Relaxed structures: Fm-3m KF(100) on Fm-3m CeO2(110)

3 cells of KF(100) on 2 of CeO2(110), with [011] along [1-10]; the film is strained by +2.8% and −3.1% in the plane and +0.3% along its normal. The learned potential PET-MAD placed the film on the substrate, for up to three pairs of terminations. DFT then relaxed up to 6 Å on each side of the interface, with the rest of the substrate held and the rest of the film rigid, and the same atoms of each slab alone.

The interface (20 Ce, 21 F, 21 K and 40 O atoms), relaxed in r2SCAN+rVV10:
102
Lattice="3.8341 0 0 0 10.8444 0 0 0 50.4" pbc="T T F"
O 0 1.415 7.371
O 3.826 3.987 7.376
O 0 6.837 7.371
O 3.826 9.41 7.376
Ce 1.918 2.706 7.5
Ce 1.918 8.128 7.5
Ce 0.001 5.419 9.135
Ce 0.001 10.841 9.135
O 1.92 1.36 9.246
O 1.917 4.057 9.247
O 1.92 6.782 9.246
O 1.917 9.479 9.247
O 0.001 1.354 11.163
Ce 1.918 2.711 11.207
O 3.833 4.06 11.162
O 0.001 6.776 11.163
Ce 1.918 8.133 11.207
O 3.833 9.482 11.162
Ce 0 0 13.071
O 1.917 1.355 13.071
O 1.917 4.067 13.071
Ce 0 5.422 13.071
O 1.917 6.778 13.071
O 1.917 9.489 13.071
O 0 1.355 14.988
Ce 1.917 2.711 14.988
O 0 4.067 14.988
O 0 6.778 14.988
Ce 1.917 8.133 14.988
O 0 9.489 14.988
Ce 0 0 16.905
O 1.917 1.355 16.905
O 1.917 4.067 16.905
Ce 0 5.422 16.905
O 1.917 6.778 16.905
O 1.917 9.489 16.905
O 0 1.355 18.822
Ce 1.917 2.711 18.822
O 0 4.067 18.822
O 0 6.778 18.822
Ce 1.917 8.133 18.822
O 0 9.489 18.822
O 1.917 1.349 20.728
O 1.917 4.073 20.728
Ce 0 5.436 20.712
O 1.917 6.781 20.749
O 1.917 9.486 20.749
Ce 0 10.831 20.712
O 0 1.355 22.63
O 0 4.069 22.631
Ce 1.917 2.712 22.678
O 0 6.779 22.671
O 0 9.489 22.671
Ce 1.917 8.134 22.771
Ce 0.001 0.045 24.432
Ce 0 5.379 24.433
O 1.918 1.327 24.514
O 1.918 4.096 24.514
O 1.917 6.69 24.588
O 1.917 9.578 24.587
K 1.92 2.709 26.75
F 0.002 0.693 26.843
F 0.002 4.722 26.843
K 1.919 6.497 27.266
K 1.919 9.758 27.263
F 0.002 8.127 27.462
F 1.923 2.705 29.626
K 0.006 0.908 29.703
K 0.005 4.501 29.705
F 1.923 6.279 29.867
K 0.006 8.127 29.938
F 1.923 9.974 29.866
F 0.006 0.896 32.456
K 1.923 2.704 32.456
F 0.006 4.511 32.456
K 1.923 6.318 32.456
F 0.006 8.126 32.456
K 1.923 9.933 32.456
K 0.006 0.896 35.101
F 1.923 2.704 35.101
K 0.006 4.511 35.101
F 1.923 6.318 35.101
K 0.006 8.126 35.101
F 1.923 9.933 35.101
F 0.006 0.896 37.746
K 1.923 2.704 37.746
F 0.006 4.511 37.746
K 1.923 6.318 37.746
F 0.006 8.126 37.746
K 1.923 9.933 37.746
K 0.016 0.904 40.393
F 1.926 2.709 40.405
K 0.016 4.519 40.393
F 1.926 6.324 40.405
K 0.016 8.134 40.393
F 1.926 9.939 40.405
F 0.006 0.895 43.017
K 1.924 2.703 43.041
F 0.006 4.51 43.017
K 1.924 6.318 43.041
F 0.006 8.125 43.017
K 1.924 9.933 43.041

The strained slab of Fm-3m KF(100) alone (21 F and 21 K atoms), relaxed in r2SCAN+rVV10:
42
Lattice="3.8341 0 0 0 10.8444 0 0 0 30.24" pbc="T T F"
F 0.018 0.887 7.199
K 1.935 2.695 7.18
F 0.018 4.502 7.199
K 1.935 6.309 7.18
F 0.018 8.117 7.199
K 1.935 9.924 7.18
K 0.018 0.887 9.831
F 1.934 2.695 9.823
K 0.018 4.502 9.831
F 1.934 6.31 9.823
K 0.018 8.117 9.831
F 1.934 9.925 9.823
F 0.018 0.887 12.475
K 1.935 2.694 12.475
F 0.018 4.502 12.475
K 1.935 6.309 12.475
F 0.018 8.117 12.475
K 1.935 9.924 12.475
K 0.018 0.887 15.12
F 1.935 2.694 15.12
K 0.018 4.502 15.12
F 1.935 6.309 15.12
K 0.018 8.117 15.12
F 1.935 9.924 15.12
F 0.018 0.887 17.765
K 1.935 2.694 17.765
F 0.018 4.502 17.765
K 1.935 6.309 17.765
F 0.018 8.117 17.765
K 1.935 9.924 17.765
K 0.027 0.895 20.412
F 1.938 2.7 20.424
K 0.027 4.51 20.412
F 1.938 6.315 20.424
K 0.027 8.124 20.412
F 1.938 9.929 20.424
F 0.018 0.886 23.036
F 0.018 4.501 23.036
F 0.018 8.115 23.036
K 1.936 2.694 23.06
K 1.936 6.309 23.06
K 1.936 9.924 23.06
